Relaxed structures from a DFT study of Sn on Zr's site at the I2 stacking fault on (0001) in Zr (P63/mmc)

They can include metastable forms and reference structures, such as a clean host or a free molecule. Learned potentials proposed many of the starting structures, and made any amorphous part.

A guest at one site (SnZr119), relaxed in r2SCAN:
120
Lattice="9.7341 -5.62 0 0 11.24 0 -1.6224 -0.9367 25.819" pbc="T T T"
Zr 6.492 -3.749 2.553
Zr 1.619 -0.937 2.572
Zr 4.866 -0.932 2.559
Zr 8.105 -0.939 2.558
Zr -0.001 1.871 2.572
Zr 3.24 1.87 2.553
Zr 6.492 1.868 2.558
Zr 1.626 4.68 2.559
Zr 4.864 4.688 2.558
Zr 8.111 4.683 2.573
Zr -0.001 7.497 2.553
Zr 3.239 7.488 2.558
Zr 4.854 -2.804 5.117
Zr 8.11 -2.81 5.134
Zr 3.246 0.001 5.135
Zr 6.488 -0.001 5.146
Zr 1.624 2.81 5.135
Zr 4.879 2.817 5.117
Zr 8.11 2.806 5.135
Zr -0.001 5.606 5.117
Zr 3.243 5.619 5.146
Zr 6.486 5.621 5.135
Zr 1.622 8.429 5.134
Zr -0.001 -0.001 5.163
Zr 6.446 -3.727 7.683
Zr 8.114 -0.961 7.721
Zr 1.582 -0.919 7.74
Zr 4.839 -0.936 7.722
Zr -0.005 1.829 7.74
Zr 3.282 1.895 7.685
Zr 6.501 1.888 7.722
Zr 1.609 4.659 7.722
Zr 4.886 4.686 7.722
Zr 8.141 4.7 7.74
Zr -0.004 7.446 7.683
Zr 3.225 7.507 7.721
Zr 8.126 -2.851 10.302
Zr 4.869 -2.817 10.306
Sn -0.003 -0.002 10.324
Zr 3.194 0 10.301
Zr 6.484 -0.003 10.295
Zr 1.597 2.766 10.301
Zr 4.857 2.804 10.307
Zr 8.134 2.846 10.304
Zr -0.005 5.625 10.306
Zr 3.239 5.616 10.295
Zr 6.531 5.621 10.304
Zr 1.594 8.463 10.302
Zr 8.128 -4.688 12.879
Zr 3.296 -1.896 12.925
Zr 6.518 -1.874 12.883
Zr 1.614 0.932 12.879
Zr 4.857 0.922 12.882
Zr 8.11 0.962 12.882
Zr 3.227 3.745 12.882
Zr 6.447 3.722 12.928
Zr 0.006 3.802 12.925
Zr 4.888 6.542 12.882
Zr 1.636 6.582 12.883
Zr 0.004 9.383 12.879
Zr 6.505 -3.752 15.463
Zr 1.622 -0.933 15.475
Zr 4.878 -0.935 15.485
Zr 8.116 -0.926 15.486
Zr 0.003 1.871 15.475
Zr 3.238 1.87 15.463
Zr 6.488 1.869 15.485
Zr 1.629 4.693 15.485
Zr 4.863 4.684 15.485
Zr 8.12 4.688 15.477
Zr 0.004 7.509 15.463
Zr 3.256 7.492 15.486
Zr 8.115 -4.683 18.057
Zr 3.246 -1.871 18.075
Zr 6.491 -1.875 18.064
Zr 1.624 0.938 18.057
Zr 4.867 0.939 18.065
Zr 8.115 0.94 18.065
Zr 0.003 3.747 18.075
Zr 3.247 3.746 18.065
Zr 6.491 3.748 18.075
Zr 1.622 6.559 18.064
Zr 4.871 6.558 18.065
Zr 0.002 9.369 18.057
Zr 6.491 -3.746 20.637
Zr 1.623 -0.935 20.642
Zr 4.869 -0.936 20.642
Zr 8.113 -0.937 20.641
Zr 0.001 1.873 20.642
Zr 3.245 1.874 20.638
Zr 6.491 1.874 20.641
Zr 1.624 4.684 20.642
Zr 4.869 4.684 20.641
Zr 8.113 4.684 20.643
Zr 0.001 7.495 20.637
Zr 3.245 7.494 20.641
Zr 8.11 -4.685 23.22
Zr 3.244 -1.874 23.223
Zr 6.489 -1.875 23.22
Zr 1.622 0.937 23.218
Zr 4.867 0.936 23.22
Zr 8.112 0.936 23.218
Zr -0.001 3.746 23.223
Zr 3.244 3.746 23.22
Zr 6.489 3.747 23.226
Zr 1.621 6.557 23.22
Zr 4.866 6.557 23.218
Zr -0.002 9.366 23.22
Zr 6.492 -3.748 25.797
Zr -1.622 -0.936 25.804
Zr 1.622 -0.937 25.798
Zr 4.868 -0.936 25.799
Zr 8.112 -0.935 25.797
Zr -0.001 1.873 25.798
Zr 3.245 1.874 25.796
Zr 6.489 1.874 25.799
Zr 1.623 4.684 25.799
Zr 4.868 4.683 25.799
Zr 0 7.496 25.797
Zr 3.246 7.492 25.797

A guest at one site (SnZr119), relaxed in r2SCAN:
120
Lattice="9.7341 -5.62 0 0 11.24 0 -1.6224 -0.9367 25.819" pbc="T T T"
Zr 6.49 -3.746 2.563
Zr 1.628 -0.93 2.559
Zr 4.859 -0.93 2.558
Zr 8.122 -0.943 2.552
Zr 0.009 1.875 2.559
Zr 3.242 1.872 2.59
Zr 6.48 1.873 2.558
Zr 1.625 4.673 2.558
Zr 4.862 4.675 2.558
Zr 8.098 4.675 2.551
Zr 0.001 7.494 2.563
Zr 3.245 7.506 2.552
Zr 4.87 -2.781 5.124
Zr 8.136 -2.829 5.125
Zr -0.049 -0.028 5.106
Zr 6.533 -0.028 5.109
Zr 8.085 2.79 5.125
Zr 0.026 5.608 5.124
Zr 6.459 5.607 5.125
Zr 3.242 5.672 5.109
Zr 1.618 8.461 5.125
Zr 3.243 0.033 5.158
Zr 1.65 2.792 5.158
Zr 4.837 2.792 5.158
Zr 6.485 -3.749 7.711
Zr 8.159 -0.968 7.72
Zr 1.585 -0.898 7.713
Zr 4.896 -0.9 7.712
Zr 0.015 1.822 7.713
Zr 6.465 1.821 7.712
Sn 3.24 1.87 7.738
Zr 1.669 4.69 7.712
Zr 4.809 4.688 7.712
Zr 8.056 4.651 7.719
Zr -0.004 7.491 7.711
Zr 3.241 7.55 7.72
Zr 4.877 -2.78 10.306
Zr 8.129 -2.842 10.305
Zr -0.061 -0.035 10.327
Zr 3.242 0.015 10.291
Zr 6.539 -0.035 10.328
Zr 1.634 2.8 10.291
Zr 4.848 2.799 10.29
Zr 8.085 2.777 10.304
Zr 0.031 5.613 10.306
Zr 6.448 5.613 10.304
Zr 3.24 5.681 10.328
Zr 1.603 8.461 10.305
Zr 8.109 -4.682 12.904
Zr 3.249 -1.864 12.872
Zr 6.499 -1.875 12.906
Zr 1.631 0.941 12.875
Zr 4.866 0.941 12.876
Zr 8.122 0.938 12.905
Zr 0.01 3.746 12.872
Zr 3.248 3.744 12.876
Zr 6.488 3.746 12.87
Zr 1.625 6.566 12.906
Zr 4.874 6.565 12.905
Zr 0 9.364 12.904
Zr 6.494 -3.744 15.494
Zr 1.628 -0.932 15.472
Zr 4.871 -0.932 15.473
Zr 8.121 -0.937 15.482
Zr 0.006 1.876 15.472
Zr 3.248 1.876 15.469
Zr 6.492 1.877 15.473
Zr 1.628 4.684 15.473
Zr 4.872 4.683 15.473
Zr 8.111 4.683 15.481
Zr 0.004 7.496 15.494
Zr 3.25 7.502 15.482
Zr 8.115 -4.682 18.069
Zr 3.246 -1.87 18.065
Zr 6.49 -1.871 18.071
Zr 1.622 0.937 18.066
Zr 4.869 0.937 18.065
Zr 8.111 0.938 18.07
Zr 0.003 3.746 18.065
Zr 3.246 3.748 18.065
Zr 6.49 3.747 18.066
Zr 1.624 6.556 18.071
Zr 4.868 6.556 18.07
Zr 0.003 9.369 18.069
Zr 6.491 -3.747 20.644
Zr 1.624 -0.934 20.642
Zr 4.867 -0.935 20.64
Zr 8.115 -0.938 20.642
Zr 0.003 1.874 20.642
Zr 3.247 1.874 20.641
Zr 6.489 1.873 20.641
Zr 1.624 4.683 20.64
Zr 4.867 4.683 20.641
Zr 8.113 4.684 20.64
Zr 0.001 7.495 20.644
Zr 3.245 7.496 20.642
Zr 8.113 -4.683 23.222
Zr 3.243 -1.873 23.221
Zr 6.488 -1.873 23.221
Zr 1.623 0.937 23.223
Zr 4.867 0.938 23.222
Zr 8.111 0.937 23.222
Zr 0 3.745 23.221
Zr 3.245 3.746 23.222
Zr 6.491 3.747 23.22
Zr 1.622 6.555 23.221
Zr 4.867 6.556 23.222
Zr 0 9.368 23.222
Zr 3.247 -3.746 25.797
Zr 6.491 -3.748 25.798
Zr -1.62 -0.936 25.798
Zr 1.623 -0.933 25.808
Zr 4.866 -0.936 25.798
Zr 0.004 1.872 25.808
Zr 3.243 1.872 25.81
Zr 6.491 1.872 25.798
Zr -1.621 4.685 25.797
Zr 1.623 4.682 25.798
Zr 4.867 4.685 25.798
Zr 0 7.495 25.798

A guest at one site (SnZr119), relaxed in r2SCAN:
120
Lattice="9.7341 -5.62 0 0 11.24 0 -1.6224 -0.9367 25.819" pbc="T T T"
Zr 6.488 -3.747 2.559
Zr 8.143 -0.955 2.557
Zr 1.606 -0.887 2.557
Zr 4.881 -0.887 2.556
Zr 0.035 1.834 2.557
Zr 6.452 1.834 2.556
Sn 3.243 1.872 2.553
Zr 1.673 4.671 2.556
Zr 4.814 4.67 2.556
Zr 8.078 4.664 2.556
Zr -0.001 7.492 2.559
Zr 3.244 7.53 2.557
Zr 4.866 -2.772 5.127
Zr 8.143 -2.831 5.126
Zr 3.243 0.037 5.112
Zr 1.654 2.79 5.112
Zr 4.833 2.79 5.112
Zr 8.076 2.788 5.126
Zr 0.032 5.6 5.127
Zr 6.453 5.6 5.126
Zr 1.62 8.467 5.126
Zr -0.048 -0.028 5.154
Zr 6.531 -0.027 5.155
Zr 3.243 5.669 5.155
Zr 6.484 -3.749 7.702
Zr 1.625 -0.931 7.718
Zr 4.851 -0.931 7.72
Zr 8.115 -0.944 7.719
Zr 0.006 1.873 7.718
Zr 3.24 1.871 7.696
Zr 6.473 1.875 7.719
Zr 1.619 4.667 7.72
Zr 4.86 4.669 7.719
Zr 8.099 4.676 7.718
Zr -0.005 7.49 7.702
Zr 3.24 7.499 7.719
Zr 4.863 -2.82 10.3
Zr 8.101 -2.81 10.299
Zr -0.001 0 10.309
Zr 3.24 -0.002 10.296
Zr 6.481 -0.001 10.308
Zr 1.618 2.807 10.296
Zr 4.862 2.807 10.296
Zr 8.113 2.809 10.3
Zr -0.011 5.622 10.3
Zr 3.239 5.613 10.308
Zr 6.489 5.622 10.3
Zr 1.617 8.421 10.299
Zr 8.116 -4.679 12.892
Zr 3.25 -1.871 12.889
Zr 6.496 -1.872 12.894
Zr 1.627 0.939 12.897
Zr 4.872 0.94 12.894
Zr 8.118 0.94 12.894
Zr 0.005 3.75 12.889
Zr 3.25 3.75 12.894
Zr 6.496 3.751 12.891
Zr 1.627 6.561 12.894
Zr 4.873 6.56 12.894
Zr 0.006 9.368 12.892
Zr 6.496 -3.745 15.483
Zr 1.629 -0.934 15.483
Zr 4.871 -0.934 15.48
Zr 8.119 -0.934 15.481
Zr 0.005 1.878 15.483
Zr 3.251 1.877 15.486
Zr 6.495 1.876 15.481
Zr 1.627 4.685 15.48
Zr 4.872 4.686 15.481
Zr 8.119 4.687 15.48
Zr 0.004 7.498 15.483
Zr 3.251 7.499 15.481
Zr 8.114 -4.683 18.071
Zr 3.246 -1.873 18.069
Zr 6.49 -1.871 18.069
Zr 1.624 0.938 18.071
Zr 4.869 0.939 18.071
Zr 8.113 0.938 18.071
Zr 0.001 3.747 18.069
Zr 3.247 3.747 18.071
Zr 6.493 3.749 18.067
Zr 1.624 6.557 18.069
Zr 4.869 6.557 18.071
Zr 0.002 9.368 18.071
Zr 6.488 -3.746 20.644
Zr 4.867 -0.935 20.64
Zr 8.112 -0.934 20.643
Zr 6.493 1.874 20.644
Zr 1.624 4.683 20.64
Zr 4.87 4.686 20.644
Zr 8.114 4.684 20.641
Zr 0 7.492 20.644
Zr 3.247 7.492 20.643
Zr 1.623 -0.934 20.651
Zr 0.002 1.873 20.651
Zr 3.244 1.873 20.652
Zr 8.119 -4.682 23.221
Zr 3.239 -1.867 23.219
Zr 6.502 -1.881 23.219
Zr 1.621 0.936 23.246
Zr 4.86 0.938 23.22
Zr 8.112 0.937 23.235
Zr 0.002 3.738 23.219
Zr 3.242 3.74 23.22
Zr 6.475 3.738 23.219
Zr 1.623 6.571 23.219
Zr 4.868 6.557 23.235
Zr 0.004 9.372 23.221
Zr 6.52 -3.767 25.801
Zr 3.248 -3.71 25.799
Zr 4.908 -0.961 25.772
Zr 1.621 -0.902 25.811
Zr 0.03 1.855 25.811
Zr 3.214 1.856 25.812
Zr 6.458 1.852 25.8
Zr -1.589 4.667 25.799
Zr 1.622 4.731 25.772
Zr 4.833 4.667 25.8
Zr 8.068 4.658 25.771
Zr -0.002 7.53 25.801

A guest at one site (SnZr119), relaxed in r2SCAN:
120
Lattice="9.7341 -5.62 0 0 11.24 0 -1.6224 -0.9367 25.819" pbc="T T T"
Zr 1.592 -0.92 2.542
Zr -0.001 1.839 2.542
Zr 8.14 4.7 2.541
Zr 6.446 -3.722 2.581
Zr 8.109 -0.973 2.554
Zr 4.835 -0.918 2.553
Zr 3.288 1.898 2.581
Zr 6.522 1.89 2.553
Zr 1.623 4.646 2.553
Zr 4.898 4.703 2.553
Zr 0 7.444 2.581
Zr 3.212 7.509 2.554
Zr 4.853 -2.804 5.131
Zr 8.116 -2.817 5.13
Zr -0.001 0 5.104
Zr 3.235 -0.002 5.129
Zr 6.487 -0.001 5.117
Zr 1.616 2.803 5.129
Zr 4.879 2.817 5.132
Zr 8.113 2.815 5.13
Zr -0.002 5.605 5.131
Zr 3.242 5.618 5.117
Zr 6.495 5.618 5.13
Zr 1.618 8.437 5.13
Zr 6.485 -3.75 7.719
Zr 1.617 -0.939 7.707
Zr 4.866 -0.94 7.715
Zr 8.104 -0.936 7.716
Zr -0.005 1.87 7.707
Zr 3.239 1.87 7.717
Zr 6.482 1.867 7.716
Zr 1.619 4.684 7.715
Zr 4.858 4.681 7.716
Zr 8.108 4.681 7.704
Zr -0.005 7.491 7.719
Zr 3.242 7.487 7.716
Zr 4.863 -2.813 10.305
Zr 8.108 -2.812 10.304
Zr -0.007 -0.004 10.302
Zr 3.24 -0.003 10.301
Zr 6.485 -0.003 10.303
Zr 1.617 2.808 10.301
Zr 4.86 2.806 10.303
Zr 8.105 2.807 10.303
Zr -0.005 5.618 10.305
Zr 3.239 5.618 10.303
Zr 6.483 5.616 10.303
Zr 1.618 8.428 10.304
Zr 8.116 -4.681 12.895
Zr 3.25 -1.87 12.894
Zr 6.496 -1.87 12.894
Zr 1.625 0.938 12.89
Zr 4.872 0.938 12.893
Zr 8.117 0.941 12.894
Zr 0.005 3.749 12.894
Zr 3.248 3.75 12.893
Zr 6.494 3.749 12.897
Zr 1.628 6.561 12.894
Zr 4.873 6.559 12.894
Zr 0.004 9.37 12.895
Zr 6.494 -3.743 15.482
Zr 1.628 -0.932 15.482
Zr 4.872 -0.932 15.483
Zr 8.118 -0.934 15.482
Zr 0.006 1.876 15.482
Zr 3.25 1.876 15.48
Zr 6.492 1.873 15.483
Zr 1.628 4.685 15.483
Zr 4.869 4.686 15.483
Zr 8.115 4.685 15.482
Zr 0.005 7.495 15.482
Zr 3.25 7.497 15.482
Zr 8.113 -4.684 18.078
Zr 3.248 -1.872 18.071
Zr 6.489 -1.87 18.07
Zr 1.623 0.937 18.068
Zr 4.867 0.935 18.072
Zr 8.113 0.939 18.068
Zr 0.003 3.749 18.071
Zr 3.243 3.748 18.072
Zr 6.492 3.748 18.079
Zr 1.625 6.555 18.07
Zr 4.869 6.557 18.068
Zr 0.001 9.368 18.078
Zr 6.496 -3.752 20.642
Zr 8.112 -0.95 20.639
Zr 1.616 -0.937 20.642
Zr -0.003 1.868 20.642
Zr 3.258 1.881 20.64
Zr 6.493 1.881 20.642
Zr 4.876 4.683 20.642
Zr -0.001 7.502 20.642
Zr 3.233 7.5 20.639
Zr 4.868 -0.938 20.655
Zr 1.622 4.684 20.655
Zr 8.115 4.685 20.665
Zr 8.112 -4.719 23.236
Zr 3.214 -1.853 23.224
Zr 6.487 -1.91 23.224
Zr 8.112 0.888 23.197
Zr 1.666 0.962 23.197
Zr 4.901 0.953 23.224
Zr 0.002 3.71 23.224
Zr 3.276 3.768 23.224
Zr 6.52 3.764 23.236
Zr 1.59 6.573 23.224
Zr 4.825 6.581 23.197
Zr -0.031 9.385 23.236
Zr 6.475 -3.797 25.797
Zr 8.112 -0.973 25.796
Sn -1.622 -0.936 25.798
Zr 1.585 -0.899 25.797
Zr 4.867 -0.937 25.797
Zr 0.014 1.822 25.797
Zr 3.277 1.892 25.796
Zr 6.542 1.887 25.797
Zr 1.622 4.684 25.797
Zr 4.905 4.722 25.797
Zr -0.051 7.506 25.797
Zr 3.213 7.512 25.796
